Relaxed surfaces of K4SnO (F-43m)

Miller indices refer to the conventional cell with roughly a = 14.9 Å. A slab's termination, or an adsorbate's site, needn't be the most stable one. Unless it was free, the lattice is the bulk crystal's, which may come from another functional.

A (100) slab (32 K, 8 O and 8 Sn atoms, net moment 1.6 μB), relaxed in r2SCAN with the first 17 atoms held:
48
Lattice="10.5372 0 0 0 10.5372 0 0 0 29.4438" pbc="T T F"
Sn 5.269 3.794 12.548
Sn 5.269 6.743 12.548
K 5.269 0 12.614
O 2.643 0 13.374
O 7.895 0 13.374
K 2.158 5.269 13.705
K 8.379 5.269 13.705
K 0 0 14.213
K 3.418 1.851 15.231
K 7.119 1.851 15.231
K 3.418 8.687 15.231
K 7.119 8.687 15.231
K 5.269 5.269 16.249
K 0 3.111 16.757
K 0 7.427 16.757
O 5.269 2.626 17.088
O 5.269 7.911 17.088
K 1.76 3.09 8.08
K 8.777 3.09 8.08
K 1.76 7.447 8.08
K 8.777 7.447 8.08
K 0 0 9.038
K 5.269 2.165 9.033
K 5.269 8.372 9.033
O 0 2.524 9.78
O 0 8.013 9.78
K 0 5.269 10.442
Sn 3.802 5.269 10.427
Sn 6.735 5.269 10.427
K 1.962 1.901 11.665
K 8.575 1.901 11.665
K 1.962 8.636 11.665
K 8.575 8.636 11.665
Sn 1.487 0 17.913
Sn 9.05 0 17.913
K 5.269 0 17.963
K 3.347 3.162 18.882
K 7.191 3.162 18.882
K 3.347 7.375 18.882
K 7.191 7.375 18.882
Sn 0 1.497 19.964
Sn 0 9.041 19.964
O 2.913 5.269 20.065
O 7.624 5.269 20.065
K 0 5.269 20.587
K 5.269 5.269 21.211
K 2.666 0 21.722
K 7.871 0 21.722

A (311) slab (48 K, 12 O and 12 Sn atoms, net moment 3.9 μB), relaxed in r2SCAN with the first 24 atoms held:
72
Lattice="10.5372 0 0 -5.2686 17.474 0 0 0 27.9659" pbc="T T F"
K 1.914 1.732 12.273
K 8.623 1.732 12.273
K 0 17.001 12.459
K 0 5.238 12.701
Sn 3.794 5.21 12.76
Sn 6.743 5.21 12.76
K 5.269 8.517 13.04
O 0 7.938 13.133
O -2.626 16.677 13.147
O 2.626 16.677 13.147
K 0 10.686 13.501
K 5.269 16.319 13.906
Sn 5.269 2.987 14.018
K -1.851 14.211 14.037
K 1.851 14.211 14.037
K 5.269 12.421 14.881
K -1.914 7.8 15.134
K 1.914 7.8 15.134
Sn 5.269 5.655 15.275
O 0 12.718 15.386
K 3.418 0.085 15.616
K 7.119 0.085 15.616
K 2.158 3.828 15.693
K 8.379 3.828 15.693
K 0 16.247 7.724
K 2.896 9.295 7.785
K 7.641 9.295 7.785
K 5.269 14.68 7.833
K 0 7.371 7.954
Sn -1.464 13.029 7.99
Sn 1.464 13.029 7.99
O 2.396 7.136 8.906
O 8.141 7.136 8.906
K 0 1.287 9.042
K 5.269 6.733 9.245
Sn 0 10.912 9.44
K 1.942 4.692 9.594
K 8.595 4.692 9.594
O 5.269 16.358 9.571
K 5.269 2.781 10.355
Sn 0 13.651 10.552
K -3.108 15.866 10.727
K 3.108 15.866 10.727
O 0 3.242 10.835
K -3.199 11.903 10.809
K 3.199 11.903 10.809
K -1.82 8.075 11.235
K 1.82 8.075 11.235
K -1.897 11.354 16.749
K 1.897 11.354 16.749
K 5.269 8.92 17.064
O 5.269 5.304 17.33
K 0 14.591 17.281
Sn -3.789 14.65 17.393
Sn 3.789 14.65 17.393
O 0 17.379 17.531
O -2.48 8.788 17.594
O 2.48 8.788 17.594
K 0 0.578 17.747
K 5.269 2.733 17.776
K 0 8.24 18.282
K 3.24 6.373 18.434
K 7.297 6.373 18.434
Sn 5.269 12.486 18.765
K -1.798 17.202 19.317
K 1.798 17.202 19.317
K 2.962 9.771 19.842
K 7.575 9.771 19.842
Sn 5.269 15.251 19.878
K 0 3.768 20.377
K -2.4 13.575 21.047
K 2.4 13.575 21.047

A (110) slab (32 K, 8 O and 8 Sn atoms, net moment 3.7 μB), relaxed in r2SCAN with the first 14 atoms held:
48
Lattice="10.5372 0 0 0 14.9018 0 0 0 27.5369" pbc="T T F"
Sn 5.269 13.859 12.608
K 1.851 3.725 12.985
K 8.687 3.725 12.985
K 3.354 7.451 13.049
K 7.183 7.451 13.049
K 0 9.65 13.292
O 0 1.869 13.76
O 5.269 9.32 13.777
K 5.269 2.199 14.245
K 1.914 0 14.488
K 8.623 0 14.488
K 3.418 11.176 14.552
K 7.119 11.176 14.552
Sn 0 6.408 14.928
K 5.269 1.79 7.639
K 1.663 1.093 8.065
K 8.875 1.093 8.065
O 0 2.626 9.078
K 2.013 4.306 9.312
K 8.524 4.306 9.312
Sn 5.269 13.798 9.624
K 2.113 12.56 10.363
K 8.424 12.56 10.363
K 5.269 4.957 11.029
Sn 3.794 1.021 11.059
Sn 6.743 1.021 11.059
K 0 1.245 11.3
K 0 6.447 11.273
O 2.581 5.583 11.412
O 7.956 5.583 11.412
K 5.269 10.251 11.477
K 0 2.8 16.06
O 2.687 13.034 16.125
O 7.85 13.034 16.125
K 5.269 8.696 16.237
K 5.269 13.898 16.264
Sn 1.475 8.472 16.478
Sn 9.062 8.472 16.478
K 0 12.408 16.508
K 3.155 5.109 17.173
K 7.382 5.109 17.173
Sn 0 6.347 17.913
K 3.256 11.757 18.225
K 7.282 11.757 18.225
O 5.269 10.077 18.459
K 3.606 8.544 19.472
K 6.931 8.544 19.472
K 0 9.241 19.898

A (111) slab (32 K, 8 O and 8 Sn atoms, net moment 3.9 μB), relaxed in r2SCAN with the first 18 atoms held:
48
Lattice="10.5372 0 0 -5.2686 9.1255 0 0 0 30.7119" pbc="T T F"
O 0 0 12.655
K 5.269 0.55 12.86
K 3.111 4.288 12.86
K 7.427 4.288 12.86
Sn 0 6.084 13.395
K 0 2.211 14.328
K -3.354 8.02 14.328
K 3.354 8.02 14.328
K 5.269 3.042 16.384
K -1.851 5.015 16.531
K 1.851 5.015 16.531
K 0 8.221 16.531
O 0 3.051 16.97
O -2.626 7.6 16.97
O 2.626 7.6 16.97
K 1.914 1.105 17.455
K 8.623 1.105 17.455
K 5.269 6.915 17.455
K 0 6.084 7.7
K 0 2.145 7.994
K -3.411 8.053 7.994
K 3.411 8.053 7.994
K 5.269 0.888 8.626
O 2.52 1.455 8.637
O 8.017 1.455 8.637
K 3.403 4.119 8.626
K 7.134 4.119 8.626
O 5.269 6.215 8.637
Sn 0 4.382 10.974
Sn -1.474 6.935 10.974
Sn 1.474 6.935 10.974
K 1.842 1.064 11.06
K 8.695 1.064 11.06
K 5.269 6.998 11.06
K 0 3.822 19.445
K -1.959 7.214 19.445
K 1.959 7.214 19.445
Sn 5.269 1.343 19.649
Sn 3.797 3.891 19.649
Sn 6.74 3.891 19.649
O 0 6.084 21.018
K 2.196 1.268 22.085
K 8.341 1.268 22.085
Sn 5.269 3.042 22.074
K 5.269 6.59 22.085
K -1.801 5.044 22.468
K 1.801 5.044 22.468
K 0 8.163 22.468
